Relaxed point defects in P2O3 (P21/m)

Each is one defect in a periodic cell, named by the atoms that it adds and removes. Nearby atoms may have rearranged, and its site needn't be the most stable one. Unless it was free, the lattice is the bulk crystal's, which may come from another functional.

Cl in place of one O atom (ClO35P24, atomic moments summing to 0.5 μB), loosely relaxed in HSE06:
60
Lattice="-6.2175 7.6917 0.2087 2.0228 7.6917 -6.2859 -4.1947 -7.6917 -6.0771" pbc="T T T"
P -4.006 3.46 -11.478
O -2.501 0.676 -11.069
O -4.812 0.723 -10.099
O -4.794 3.225 -10.057
O -3.311 -1.966 -9.502
O -3.288 5.837 -9.482
P -4.996 1.958 -9.062
P -7.888 5.776 -9.122
P -4.423 -2.103 -8.31
P -4.445 5.915 -8.327
O -1.536 7.165 -8.277
Cl -3.088 1.925 -8.177
O -7.689 4.444 -8.175
O -1.54 4.677 -8.132
O -7.783 6.929 -7.975
O -3.809 -3.399 -7.511
O -3.91 7.219 -7.491
O -3.917 -0.919 -7.312
O -3.922 4.736 -7.333
P -2.389 7.453 -6.909
P -2.382 -0.669 -6.77
P -8.475 4.113 -6.782
P -8.534 -0.487 -6.71
P -2.398 4.535 -6.746
O -2.084 -2.169 -6.197
O -2.18 6.033 -6.138
O -0.068 9.703 -6.102
O -8.363 -1.942 -6.003
O -6.18 1.855 -5.978
O -6.371 9.601 -5.979
P 0.11 3.368 -5.499
P 0.143 8.217 -5.463
P -5.975 3.343 -5.341
P -6.096 8.129 -5.328
P -5.974 0.415 -5.245
P -3.479 -5.75 -4.76
O -4.54 8.34 -4.836
O -4.55 10.845 -4.807
O -4.492 -4.459 -4.707
O -4.459 0.65 -4.655
O -4.46 3.152 -4.733
O -0.637 0.627 -4.099
O -0.646 3.128 -4.068
O -6.833 3.183 -3.957
P -3.961 9.585 -3.952
O -6.834 0.675 -3.877
P -3.934 1.929 -3.777
O -5.271 5.744 -3.27
P -3.676 -1.84 -2.972
P -0.462 1.865 -3.037
P -3.637 5.701 -3.047
P -6.739 1.962 -2.864
O -5.03 9.559 -2.719
O -5.106 1.971 -2.634
P -6.431 5.783 -2.117
O -3.558 4.463 -1.977
O -3.492 6.966 -2.01
O -5.934 4.53 -1.188
O -5.867 7.032 -1.216
P -4.419 4.284 -0.597

Cl in place of one O atom (ClO35P24, charge -1), loosely relaxed in HSE06:
60
Lattice="-6.2175 7.6917 0.2087 2.0228 7.6917 -6.2859 -4.1947 -7.6917 -6.0771" pbc="T T T"
P -3.746 3.429 -11.514
O -2.313 0.648 -10.963
O -4.525 3.268 -10.076
O -4.625 0.765 -10
P -6.002 9.59 -9.732
O -3.236 -1.882 -9.529
O -3.287 5.851 -9.427
P -1.65 5.867 -9.221
P -7.815 5.846 -9.108
P -4.786 2.058 -9.032
P -4.382 -2.004 -8.363
P -4.432 6.001 -8.271
O -1.488 7.202 -8.301
O -7.656 4.508 -8.166
Cl -2.939 2.023 -8.082
O -1.543 4.74 -8.044
O -7.736 6.989 -7.953
O -3.796 -3.305 -7.561
O -3.887 7.332 -7.514
O -3.886 -0.829 -7.349
O -3.918 4.853 -7.232
P -2.362 7.623 -6.981
P -2.366 -0.6 -6.763
P -8.473 4.181 -6.79
P -8.599 -0.775 -6.581
P -2.39 4.695 -6.64
O -2.094 -2.106 -6.196
O -8.384 -2.285 -6.071
O -2.161 6.214 -6.129
O 0.138 9.64 -6.065
O -6.383 1.766 -5.955
O -6.276 9.634 -5.994
P 0.206 3.4 -5.512
P -3.368 -5.862 -5.368
P 0.323 8.176 -5.357
P -6.148 3.265 -5.335
P -6.044 8.162 -5.324
P -6.117 0.353 -5.167
O -4.222 -4.531 -4.779
O -4.5 8.352 -4.791
O -4.47 10.854 -4.777
O -4.719 3.14 -4.662
O -4.686 0.612 -4.523
O -0.618 0.674 -4.121
O -0.588 3.182 -4.102
O -7.152 3.149 -4.021
O -7.124 0.613 -3.875
P -3.93 9.59 -3.889
P -3.982 1.933 -3.672
O -5.331 5.763 -3.284
P -0.473 1.917 -3.066
P -3.696 5.75 -3.083
O -5.039 9.587 -2.698
O -4.757 1.997 -2.382
O -3.533 4.428 -2.159
P -6.475 5.629 -2.121
O -3.582 6.907 -1.92
O -5.937 4.303 -1.354
O -5.938 6.797 -1.1
P -4.409 3.978 -0.845

C in place of one P atom (CO36P23, charge +2, atomic moments summing to 0.6 μB), loosely relaxed in HSE06:
60
Lattice="-6.2175 7.6917 0.2087 2.0228 7.6917 -6.2859 -4.1947 -7.6917 -6.0771" pbc="T T T"
P -3.976 3.436 -11.523
O -2.46 0.678 -11.007
O -4.822 0.712 -10.161
P -1.906 1.923 -10.077
O -4.799 3.211 -10.13
O -3.358 -1.916 -9.534
O -2.967 5.444 -9.17
P -4.677 1.952 -9.071
P -7.937 5.745 -9.136
P -4.684 9.484 -8.976
O -3.037 1.919 -8.903
P -4.492 -1.933 -8.345
O -7.813 4.46 -8.126
O -1.347 6.976 -8.089
P -4.109 5.422 -8.024
O -7.778 6.954 -8.042
O -0.961 4.478 -7.893
O -3.958 -3.227 -7.497
O -3.918 -0.715 -7.406
O -4.182 4.147 -7.313
O -3.602 6.63 -7.076
P -2.393 -0.576 -6.854
P -8.584 -0.29 -6.821
P -8.643 4.196 -6.733
P -2.123 7.159 -6.677
C -1.03 4.625 -6.647
O -0.534 1.951 -6.385
O -2.184 -2.05 -6.201
O -0.022 9.666 -6.16
O -8.412 -1.742 -6.103
O -1.541 5.581 -6.002
O -6.18 1.77 -5.804
P -0.315 3.253 -5.61
P 0.208 8.221 -5.459
P -6.26 8.154 -5.444
P -5.973 0.316 -5.116
P -5.989 3.247 -5.142
O -4.735 8.647 -5.058
O -5.036 11.147 -5.13
O -4.463 -4.506 -4.69
O -4.44 0.52 -4.509
O -4.46 3.042 -4.546
O -1.081 3.221 -4.283
O -0.793 0.706 -4.229
P -4.224 9.91 -4.176
O -6.807 0.518 -3.714
O -6.828 3.03 -3.74
P -3.932 1.814 -3.635
O -5.314 5.888 -3.385
P -0.708 1.933 -3.152
P -3.67 5.861 -3.139
O -5.299 9.868 -2.966
P -3.409 -1.924 -2.881
O -5.064 1.795 -2.451
P -6.446 5.928 -2.22
O -3.593 4.635 -2.059
O -3.555 7.147 -2.134
O -5.969 4.699 -1.273
O -5.926 7.208 -1.35
P -4.442 4.476 -0.669

C in place of one P atom (CO36P23, charge +1), relaxed in HSE06:
60
Lattice="-6.2175 7.6917 0.2087 2.0228 7.6917 -6.2859 -4.1947 -7.6917 -6.0771" pbc="T T T"
P -3.966 3.392 -11.506
O -2.398 0.675 -10.981
O -2.425 3.178 -10.963
O -4.759 0.667 -10.131
P -1.87 1.927 -10.059
O -4.79 3.156 -10.123
O -3.321 -1.939 -9.525
O -3.135 5.478 -9.241
P -1.631 5.787 -9.217
P -7.894 5.733 -9.116
P -4.632 1.919 -9.05
P -4.707 9.561 -9.031
O -2.994 1.906 -8.884
P -4.466 -1.952 -8.358
O -7.794 4.442 -8.108
O -1.488 6.945 -8.085
P -4.469 5.349 -8.029
O -7.766 6.943 -8.02
O -1.069 4.411 -7.908
O -3.944 -3.246 -7.497
O -3.911 -0.738 -7.403
O -4.108 4.111 -7.305
O -3.739 6.627 -7.014
P -2.389 -0.594 -6.841
P -8.525 -0.285 -6.804
P -8.632 4.182 -6.725
C -1.12 4.575 -6.676
P -2.305 7.098 -6.68
O -0.542 1.903 -6.382
O -2.181 -2.068 -6.191
O -8.362 -1.735 -6.08
O 0.014 9.621 -6.141
O -1.625 5.506 -5.999
O -6.136 1.877 -5.854
P -0.357 3.236 -5.641
P -6.245 8.128 -5.434
P 0.262 8.165 -5.442
P -5.985 0.412 -5.173
P -5.916 3.34 -5.168
O -5.071 11.134 -5.161
O -4.729 8.648 -5.06
O -4.46 0.573 -4.541
O -4.413 3.089 -4.532
O -1.091 3.181 -4.288
O -0.769 0.685 -4.212
P -4.231 9.936 -4.211
O -6.843 0.624 -3.798
O -6.794 3.123 -3.782
P -3.938 1.833 -3.629
O -5.253 5.9 -3.364
P -0.696 1.925 -3.152
P -3.617 5.858 -3.118
O -5.288 9.88 -2.983
O -5.093 1.83 -2.475
P -6.41 5.95 -2.208
O -3.488 7.143 -2.108
O -3.549 4.632 -2.03
O -5.925 4.72 -1.256
O -5.859 7.227 -1.334
P -4.41 4.485 -0.647

C in place of one P atom (CO36P23, atomic moments summing to 0.6 μB), relaxed in HSE06:
60
Lattice="-6.2175 7.6917 0.2087 2.0228 7.6917 -6.2859 -4.1947 -7.6917 -6.0771" pbc="T T T"
P -4.124 3.524 -11.615
O -2.528 0.812 -11.158
O -4.883 0.735 -10.327
P -2.024 2.042 -10.201
O -4.962 3.231 -10.247
O -3.314 -1.846 -9.593
P -4.803 1.952 -9.236
P -7.904 5.838 -9.155
P -4.888 9.46 -9.123
O -3.165 1.982 -9.037
P -1.576 5.54 -9.019
O -3.125 5.018 -8.848
P -4.477 -1.831 -8.441
O -7.789 4.605 -8.079
O -1.704 6.915 -8.137
O -7.789 7.105 -8.122
O -0.88 4.562 -7.895
O -3.949 -3.072 -7.509
O -3.946 -0.57 -7.54
P -3.87 4.726 -7.426
P -2.425 -0.353 -6.952
P -8.633 -0.359 -6.848
O -3.709 6.221 -6.782
P -8.648 4.414 -6.698
O -2.677 3.926 -6.626
C -1.402 4.478 -6.596
P -2.256 6.973 -6.596
O -0.127 9.778 -6.29
O -2.215 -1.805 -6.234
O -8.463 -1.813 -6.133
O -6.366 9.826 -6.128
O -6.345 1.896 -5.956
O -1.421 5.718 -5.962
P 0.141 8.304 -5.659
P 0.038 3.548 -5.607
P -6.136 8.338 -5.46
P -6.144 0.408 -5.319
P -6.14 3.327 -5.201
O -4.619 8.516 -4.888
O -4.61 -4.389 -4.793
O -4.598 11.001 -4.82
O -4.633 0.577 -4.695
O -4.635 3.081 -4.597
O -0.761 0.858 -4.281
O -0.756 3.359 -4.221
O -7.01 0.559 -3.94
P -4.058 9.743 -3.949
O -7.011 3.064 -3.841
P -4.111 1.798 -3.73
O -5.33 5.845 -3.422
P -0.617 2.068 -3.184
P -3.698 5.819 -3.178
O -5.209 9.736 -2.777
O -5.282 1.76 -2.585
P -6.497 5.885 -2.279
O -3.618 4.585 -2.102
O -3.581 7.087 -2.144
O -5.958 7.141 -1.374
O -6.001 4.636 -1.341
P -4.494 4.411 -0.728

C in place of one P atom (CO36P23, charge -1), loosely relaxed in HSE06:
60
Lattice="-6.2175 7.6917 0.2087 2.0228 7.6917 -6.2859 -4.1947 -7.6917 -6.0771" pbc="T T T"
P -4.118 3.454 -11.606
O -2.518 0.742 -11.163
O -4.872 0.651 -10.335
P -2.019 1.967 -10.198
O -4.952 3.15 -10.244
O -3.262 -1.923 -9.53
P -4.812 1.868 -9.239
P -1.678 5.565 -9.092
P -7.85 5.752 -9.116
P -4.927 9.421 -9.117
O -3.158 1.907 -9.043
O -3.253 5.105 -8.967
P -4.42 -1.866 -8.387
O -1.778 6.958 -8.236
O -7.747 7.076 -8.117
O -7.728 4.596 -7.959
O -1.058 4.584 -7.948
P -4.043 4.863 -7.555
O -3.901 -0.574 -7.528
O -3.893 -3.06 -7.398
P -2.367 -0.315 -6.959
O -3.85 6.366 -6.938
P -8.643 -0.45 -6.8
O -2.908 4.025 -6.712
P -2.378 7.068 -6.71
P -8.591 4.454 -6.591
C -1.608 4.524 -6.637
O -0.11 9.712 -6.286
O -2.158 -1.742 -6.176
O -8.479 -1.913 -6.104
O -6.348 9.983 -6.15
O -1.629 5.796 -6.036
O -6.333 1.854 -5.942
P -0.112 3.787 -5.702
P 0.152 8.232 -5.665
P -6.044 8.513 -5.505
P -6.158 0.361 -5.306
P -6.112 3.28 -5.179
O -4.553 8.658 -4.947
O -4.599 -4.457 -4.783
O -4.657 0.512 -4.66
O -4.624 3.007 -4.552
O -3.931 11.1 -4.59
O -0.698 0.951 -4.328
O -0.797 3.447 -4.247
O -7.042 0.523 -3.941
P -3.842 9.787 -3.865
O -7.013 3.027 -3.838
P -4.126 1.719 -3.676
O -5.315 5.818 -3.411
P -0.55 2.165 -3.23
P -3.685 5.79 -3.15
O -5.18 9.843 -2.789
O -5.327 1.699 -2.557
P -6.484 5.827 -2.27
O -3.608 4.538 -2.102
O -3.575 7.024 -2.081
O -5.989 4.558 -1.366
O -5.96 7.067 -1.338
P -4.495 4.315 -0.726

C in place of one P atom (CO36P23, charge +3), loosely relaxed in HSE06:
60
Lattice="-6.2175 7.6917 0.2087 2.0228 7.6917 -6.2859 -4.1947 -7.6917 -6.0771" pbc="T T T"
P -4.051 3.171 -11.454
O -2.603 0.422 -10.908
O -2.551 2.917 -10.86
O -5.004 0.44 -10.183
O -4.952 2.944 -10.106
P -2.068 1.64 -9.933
O -3.471 -2.198 -9.702
P -8.055 5.467 -9.236
P -1.675 5.459 -9.243
P -4.879 1.662 -9.085
O -3.177 4.982 -9.025
O -3.266 1.635 -8.815
P -4.627 -2.248 -8.555
O -7.966 4.151 -8.268
O -1.608 6.755 -8.254
P -4.523 5.341 -8.145
O -7.95 6.643 -8.108
O -0.938 4.338 -8.015
O -6.934 -0.477 -7.911
O -4.155 -3.571 -7.728
O -4.111 -1.077 -7.539
O -3.837 6.496 -7.158
O -4.464 4.09 -7.109
P -2.599 -0.944 -6.934
P -8.865 3.835 -6.918
C -1.139 4.431 -6.773
P -2.353 6.943 -6.829
O -8.939 0.319 -6.669
O -3.566 13.344 -6.696
O -0.678 1.739 -6.551
P -7.478 -0.157 -6.505
O -2.401 -2.443 -6.335
O -1.794 5.305 -6.156
O -6.232 2.657 -6.08
O -0.104 9.433 -6.129
P -0.418 3.041 -5.781
O -7.475 -1.455 -5.66
P -5.245 3.987 -5.66
P -6.39 7.931 -5.627
P 0.096 7.962 -5.45
P -6.388 1.333 -5.303
O -4.857 8.414 -5.276
O -5.126 10.911 -5.345
O -4.956 0.793 -5.038
O -4.098 3.148 -4.879
O -0.887 0.48 -4.399
O -1.145 3.007 -4.43
P -4.319 9.672 -4.409
O -7.222 1.388 -4.074
P -3.959 1.765 -4.021
P -0.775 1.704 -3.334
O -6.532 3.868 -3.195
O -5.365 9.623 -3.171
O -4.941 1.92 -2.79
P -3.494 5.97 -2.786
O -5.003 6.596 -2.651
P -6.516 2.547 -2.544
O -3.56 4.825 -1.635
P -5.875 6.946 -1.332
P -4.174 4.867 -0.123

Sn in place of one P atom (O36P23Sn, charge -1), loosely relaxed in r2SCAN+rVV10:
60
Lattice="-6.2175 7.6917 0.2087 2.0228 7.6917 -6.2859 -4.1947 -7.6917 -6.0771" pbc="T T T"
P -4.007 3.376 -11.588
O -2.485 0.634 -11.003
O -4.859 0.666 -10.155
O -4.835 3.181 -10.179
P -1.923 1.9 -10.118
O -3.216 5.707 -9.617
O -3.296 -1.904 -9.545
P -7.861 5.781 -9.157
P -4.71 1.932 -9.101
O -3.059 1.918 -8.927
Sn -4.951 9.596 -8.68
P -4.397 5.763 -8.481
P -4.428 -1.898 -8.342
O -1.486 4.464 -8.291
O -1.447 6.975 -8.341
O -7.721 4.526 -8.101
O -7.711 7.046 -8.106
O -3.852 7.032 -7.573
O -3.861 -0.627 -7.465
O -3.884 4.515 -7.524
O -3.869 -3.145 -7.442
P -2.322 7.243 -6.983
P -2.327 -0.431 -6.901
P -2.375 4.301 -6.907
P -8.541 -0.47 -6.675
P -8.519 4.313 -6.672
O -2.089 -1.893 -6.215
O -2.141 5.783 -6.25
O -0.05 9.589 -6.174
O -8.312 -1.965 -6.036
O -6.371 1.91 -5.865
O -6.381 9.656 -5.821
P 0.163 8.123 -5.482
P 0.11 3.429 -5.365
P -6.095 0.416 -5.223
P -6.12 3.404 -5.217
P -6.096 8.174 -5.194
O -4.484 -4.538 -4.744
O -4.524 0.65 -4.703
O -4.55 3.195 -4.695
O -4.541 8.391 -4.669
O -4.551 10.9 -4.639
O -0.691 0.655 -3.991
O -0.699 3.221 -3.957
O -6.922 0.402 -3.895
O -6.952 3.405 -3.895
P -3.934 1.924 -3.806
P -4.002 9.636 -3.731
O -5.281 5.809 -3.3
P -3.6 -1.985 -3.098
P -3.639 5.813 -3.103
P -0.587 1.924 -2.942
O -5.139 9.62 -2.553
O -4.825 1.912 -2.519
O -3.478 4.542 -2.071
P -6.429 5.751 -2.13
O -3.527 7.055 -2.021
O -5.861 4.473 -1.247
O -5.901 6.984 -1.175
P -4.316 4.273 -0.69

Sn in place of one P atom (O36P23Sn, atomic moments summing to 0.6 μB), loosely relaxed in r2SCAN+rVV10:
60
Lattice="-6.2175 7.6917 0.2087 2.0228 7.6917 -6.2859 -4.1947 -7.6917 -6.0771" pbc="T T T"
P -4.026 3.553 -11.475
O -2.756 0.395 -11.196
O -5.037 0.749 -10.148
O -4.858 3.294 -10.071
Sn -1.578 1.829 -9.984
O -3.461 -1.978 -9.565
O -3.218 5.885 -9.433
P -8.032 5.735 -9.2
P -4.781 2.038 -8.993
O -3.257 1.885 -8.691
P -4.571 -1.983 -8.353
O -1.489 4.469 -8.29
O -1.282 6.993 -8.25
P -4.31 5.943 -8.206
O -7.9 7.017 -8.157
O -7.846 4.497 -8.131
O -3.985 -3.237 -7.468
O -4.029 -0.719 -7.45
O -3.812 4.648 -7.326
O -3.602 7.155 -7.308
P -2.481 -0.471 -6.934
P -2.278 4.291 -6.853
P -2.028 7.204 -6.831
P -8.697 -0.438 -6.71
P -8.657 4.274 -6.71
O -2.211 -1.939 -6.248
O -1.89 5.748 -6.152
O -0.18 9.737 -6.145
O -8.455 -1.889 -6.004
O -6.241 9.561 -5.993
O -6.252 1.87 -5.909
P 0.165 3.342 -5.506
P -0.034 8.338 -5.426
P -5.972 3.358 -5.284
P -5.981 8.097 -5.297
P -5.977 0.411 -5.22
O -4.555 -4.312 -4.792
O -4.402 3.153 -4.794
O -4.405 0.632 -4.745
O -4.458 8.348 -4.706
O -4.525 10.865 -4.707
O -0.634 0.597 -4.126
O -0.691 3.122 -4.123
P -3.806 1.91 -3.898
O -6.711 0.651 -3.768
O -6.718 3.174 -3.826
P -3.961 9.62 -3.776
O -5.281 5.746 -3.325
P -3.601 -1.943 -3.053
P -0.559 1.862 -3.061
P -3.642 5.79 -3.049
P -6.521 1.936 -2.749
O -4.872 1.934 -2.645
O -5.136 9.592 -2.624
P -6.468 5.719 -2.189
O -3.526 4.539 -1.985
O -3.596 7.061 -1.998
O -6.007 7.005 -1.273
O -5.931 4.487 -1.247
P -4.401 4.315 -0.605

Sn in place of one P atom (O36P23Sn, charge +1), loosely relaxed in r2SCAN+rVV10:
60
Lattice="-6.2175 7.6917 0.2087 2.0228 7.6917 -6.2859 -4.1947 -7.6917 -6.0771" pbc="T T T"
P -4.533 3.168 -11.528
O -2.654 0.689 -11.33
O -4.913 0.548 -10.181
Sn -1.684 2.229 -10.241
O -5.285 3.094 -10.189
O -3.277 -1.922 -9.743
O -3.538 5.875 -9.575
P -7.86 5.739 -9.245
P -4.833 1.739 -9.03
O -3.316 2.039 -8.898
P -4.465 -1.882 -8.62
O -1.761 4.486 -8.461
P -4.64 5.818 -8.358
O -1.684 7.001 -8.298
O -7.811 4.489 -8.169
O -7.776 7.026 -8.21
O -4.01 -3.15 -7.686
O -3.959 -0.644 -7.666
O -4.109 4.499 -7.532
O -4.051 7.02 -7.406
P -2.437 -0.442 -7.038
P -2.559 4.209 -7.032
P -2.49 7.149 -6.859
O -3.042 11.948 -6.859
P -8.737 4.31 -6.817
P -8.3 -0.328 -6.552
O -2.28 -1.918 -6.341
O -2.274 5.632 -6.269
O -0.497 9.556 -6.253
O -6.142 2.299 -5.937
O -6.304 9.404 -5.923
O -7.651 -1.722 -5.781
P 0.174 3.198 -5.496
P 0.066 8.014 -5.542
P -5.946 0.78 -5.384
P -6.139 7.954 -5.174
O -5.14 -4.058 -5.125
P -5.86 3.698 -5.121
O -4.408 0.854 -4.817
O -4.524 10.657 -4.681
O -4.318 3.367 -4.603
O -4.602 8.13 -4.583
O -0.689 3.072 -4.103
O -0.764 0.544 -3.997
O -6.769 0.865 -3.959
P -3.812 2.014 -3.809
O -6.692 3.369 -3.738
P -4.027 9.424 -3.724
P -3.92 -1.861 -3.138
P -0.612 1.845 -2.991
P -3.44 5.836 -2.942
P -6.584 2.02 -2.799
O -5.05 5.465 -2.826
O -4.946 1.964 -2.616
O -5.187 9.488 -2.549
O -3.389 7.126 -1.927
O -2.917 4.633 -1.792
P -6.027 5.366 -1.524
O -5.6 6.733 -0.763
P -3.552 4.57 -0.374

Sn in place of one P atom (O36P23Sn, charge +2, atomic moments summing to 0.6 μB), loosely relaxed in r2SCAN+rVV10:
60
Lattice="-6.2175 7.6917 0.2087 2.0228 7.6917 -6.2859 -4.1947 -7.6917 -6.0771" pbc="T T T"
P -3.808 3.371 -11.463
O -2.226 0.677 -10.751
O -2.27 3.162 -10.723
O -4.698 0.62 -10.169
O -4.738 3.132 -10.135
O -5.491 8.103 -10.047
P -1.96 1.912 -9.807
O -3.225 -1.935 -9.689
O -3.323 5.645 -9.499
P -7.802 5.775 -9.177
P -4.759 1.861 -9.099
Sn -5.678 9.696 -8.756
O -3.076 1.885 -8.704
P -4.44 -1.97 -8.577
O -3.664 9.58 -8.506
O -1.502 6.96 -8.35
O -1.443 4.437 -8.333
P -4.403 5.653 -8.258
O -7.726 4.512 -8.127
O -7.77 7.048 -8.106
O -3.938 -3.23 -7.65
O -3.987 -0.704 -7.619
O -3.787 4.41 -7.36
O -3.823 6.929 -7.393
P -2.496 -0.474 -6.95
P -2.228 4.247 -6.882
P -2.258 7.177 -6.915
P -8.641 4.281 -6.782
P -8.149 -0.544 -6.57
O -5.961 9.656 -6.544
O -2.271 -1.938 -6.282
O -1.971 5.718 -6.22
O 0.3 9.601 -6.106
O -8.004 -2.005 -5.942
P -5.81 8.088 -5.65
O -6.795 1.99 -5.63
P -5.799 11.188 -5.592
P 0.429 8.125 -5.427
P -6.579 0.553 -5.001
P -6.448 3.524 -4.99
O -4.333 8.369 -5.034
O -4.317 10.874 -4.991
O -0.517 0.717 -4.58
O -0.485 3.166 -4.506
O -5.094 0.633 -4.398
O -4.999 3.157 -4.306
P -3.818 9.602 -4.061
O -7.415 3.561 -3.716
P -4.564 1.884 -3.369
P -0.418 1.91 -3.435
P -3.693 -1.98 -3.12
P -3.523 5.852 -3.057
O -5.165 6.037 -3.123
O -5.009 9.574 -2.943
O -3.423 4.543 -2.066
P -6.244 6.017 -1.891
O -3.203 7.056 -1.898
O -5.746 4.663 -1.096
O -5.521 7.179 -0.911
P -4.204 4.273 -0.655

Sn in place of one P atom (O36P23Sn, atomic moments summing to 0.6 μB), loosely relaxed in HSE06:
60
Lattice="-6.2175 7.6917 0.2087 2.0228 7.6917 -6.2859 -4.1947 -7.6917 -6.0771" pbc="T T T"
P -4.059 3.55 -11.497
O -2.796 0.398 -11.238
O -5.054 0.762 -10.177
O -4.869 3.277 -10.095
Sn -1.623 1.821 -10.034
O -3.433 -1.981 -9.545
O -3.186 5.903 -9.394
P -8.014 5.727 -9.176
P -4.8 2.03 -9.019
O -3.277 1.875 -8.735
P -4.545 -1.985 -8.348
O -1.475 4.496 -8.256
P -4.276 5.961 -8.178
O -1.263 7.002 -8.214
O -7.837 4.494 -8.113
O -7.884 6.999 -8.138
O -3.964 -3.233 -7.467
O -4.001 -0.734 -7.445
O -3.784 4.673 -7.302
O -3.572 7.162 -7.282
P -2.465 -0.486 -6.926
P -2.261 4.313 -6.829
P -2.008 7.209 -6.805
P -8.702 -0.447 -6.702
P -8.65 4.272 -6.703
O -2.202 -1.948 -6.243
O -0.216 9.742 -6.16
O -1.872 5.763 -6.128
O -8.467 -1.892 -5.997
O -6.231 9.568 -5.996
O -6.248 1.86 -5.919
P 0.173 3.34 -5.509
P -0.07 8.342 -5.457
P -5.976 3.341 -5.298
P -5.982 8.109 -5.305
P -5.975 0.409 -5.229
O -4.591 -4.325 -4.821
O -4.419 3.139 -4.799
O -4.417 0.637 -4.746
O -4.473 8.356 -4.704
O -4.529 10.854 -4.707
O -0.636 0.61 -4.144
O -0.685 3.115 -4.138
P -3.826 1.909 -3.902
O -6.728 3.16 -3.853
O -6.716 0.652 -3.789
P -3.975 9.615 -3.777
O -5.266 5.744 -3.307
P -0.564 1.863 -3.082
P -3.579 -1.927 -3.013
P -3.639 5.79 -3.023
P -6.539 1.933 -2.778
O -4.898 1.933 -2.665
O -5.151 9.591 -2.639
P -6.454 5.719 -2.185
O -3.532 4.548 -1.964
O -3.598 7.052 -1.976
O -5.996 6.995 -1.274
O -5.924 4.495 -1.243
P -4.408 4.319 -0.596

Sn in place of one P atom (O36P23Sn, charge -1), loosely relaxed in HSE06:
60
Lattice="-6.2175 7.6917 0.2087 2.0228 7.6917 -6.2859 -4.1947 -7.6917 -6.0771" pbc="T T T"
P -4.002 3.422 -11.519
O -2.489 0.457 -11.088
O -4.815 0.674 -10.131
O -4.822 3.182 -10.113
Sn -1.558 1.933 -9.922
O -3.369 -1.968 -9.55
O -3.334 5.834 -9.512
P -7.954 5.75 -9.158
P -4.723 1.921 -9.042
O -3.198 1.92 -8.638
P -4.506 -1.963 -8.381
O -1.587 4.526 -8.295
P -4.463 5.843 -8.333
O -1.521 7.02 -8.281
O -7.808 4.511 -8.089
O -7.834 7.007 -8.102
O -3.946 -3.215 -7.487
O -3.974 -0.726 -7.456
O -3.938 4.588 -7.425
O -3.878 7.074 -7.433
P -2.448 -0.474 -6.917
P -2.411 4.327 -6.892
P -2.32 7.263 -6.867
P -8.621 -0.459 -6.666
P -8.645 4.288 -6.695
O -2.201 -1.937 -6.228
O -2.136 5.78 -6.206
O 0.004 9.634 -6.126
O -8.384 -1.912 -5.977
O -6.29 9.597 -5.99
O -6.247 1.933 -5.92
P 0.148 3.371 -5.51
P 0.201 8.145 -5.463
P -5.995 0.467 -5.257
P -5.974 3.397 -5.263
P -6.053 8.135 -5.304
O -4.52 -4.271 -4.782
O -4.438 0.674 -4.762
O -4.421 3.171 -4.765
O -4.53 8.358 -4.739
O -4.543 10.854 -4.739
O -0.668 0.648 -4.122
O -0.684 3.148 -4.121
P -3.849 1.92 -3.878
O -6.753 0.688 -3.827
O -6.735 3.195 -3.831
P -3.982 9.609 -3.826
O -5.271 5.753 -3.261
P -3.725 -1.907 -3.06
P -0.552 1.898 -3.061
P -3.638 5.774 -3.017
P -6.586 1.942 -2.778
O -4.937 1.932 -2.664
O -5.134 9.6 -2.659
P -6.436 5.737 -2.107
O -3.519 4.528 -1.963
O -3.554 7.027 -1.966
O -5.893 4.508 -1.187
O -5.925 7.005 -1.212
P -4.355 4.298 -0.57

Sn in place of one P atom (O36P23Sn, charge +1), loosely relaxed in HSE06:
60
Lattice="-6.2175 7.6917 0.2087 2.0228 7.6917 -6.2859 -4.1947 -7.6917 -6.0771" pbc="T T T"
P -4.535 3.158 -11.53
O -2.665 0.707 -11.349
Sn -1.706 2.23 -10.253
O -4.904 0.563 -10.198
O -5.29 3.079 -10.202
O -3.262 -1.922 -9.726
O -3.517 5.871 -9.558
P -7.855 5.737 -9.226
P -4.84 1.744 -9.05
O -3.328 2.042 -8.915
P -4.45 -1.883 -8.614
O -1.751 4.497 -8.443
P -4.622 5.816 -8.356
O -1.683 6.995 -8.281
O -7.811 4.498 -8.154
O -7.774 7.012 -8.192
O -3.993 -3.141 -7.682
O -3.944 -0.65 -7.666
O -4.092 4.508 -7.53
O -4.037 7.01 -7.405
P -2.434 -0.451 -7.032
P -2.553 4.219 -7.027
P -2.49 7.144 -6.854
O -3.036 11.956 -6.859
P -8.732 4.317 -6.811
P -8.304 -0.341 -6.544
O -2.281 -1.919 -6.335
O -2.275 5.635 -6.266
O -0.507 9.557 -6.258
O -6.137 2.298 -5.935
O -6.302 9.398 -5.925
O -7.654 -1.721 -5.777
P 0.06 8.028 -5.556
P 0.173 3.184 -5.501
P -5.942 0.785 -5.387
P -6.14 7.957 -5.175
O -5.152 -4.058 -5.135
P -5.86 3.69 -5.124
O -4.416 0.865 -4.817
O -4.536 10.644 -4.687
O -4.331 3.361 -4.6
O -4.614 8.135 -4.582
O -0.688 3.058 -4.118
O -0.764 0.549 -4.009
O -6.767 0.875 -3.974
P -3.828 2.017 -3.809
O -6.695 3.363 -3.752
P -4.041 9.421 -3.728
P -3.909 -1.86 -3.116
P -0.618 1.843 -3.009
P -3.437 5.833 -2.926
P -6.592 2.02 -2.817
O -5.039 5.468 -2.807
O -4.963 1.967 -2.629
O -5.201 9.487 -2.565
O -3.4 7.115 -1.914
O -2.915 4.649 -1.783
P -6.019 5.36 -1.517
O -5.591 6.721 -0.762
P -3.554 4.58 -0.373
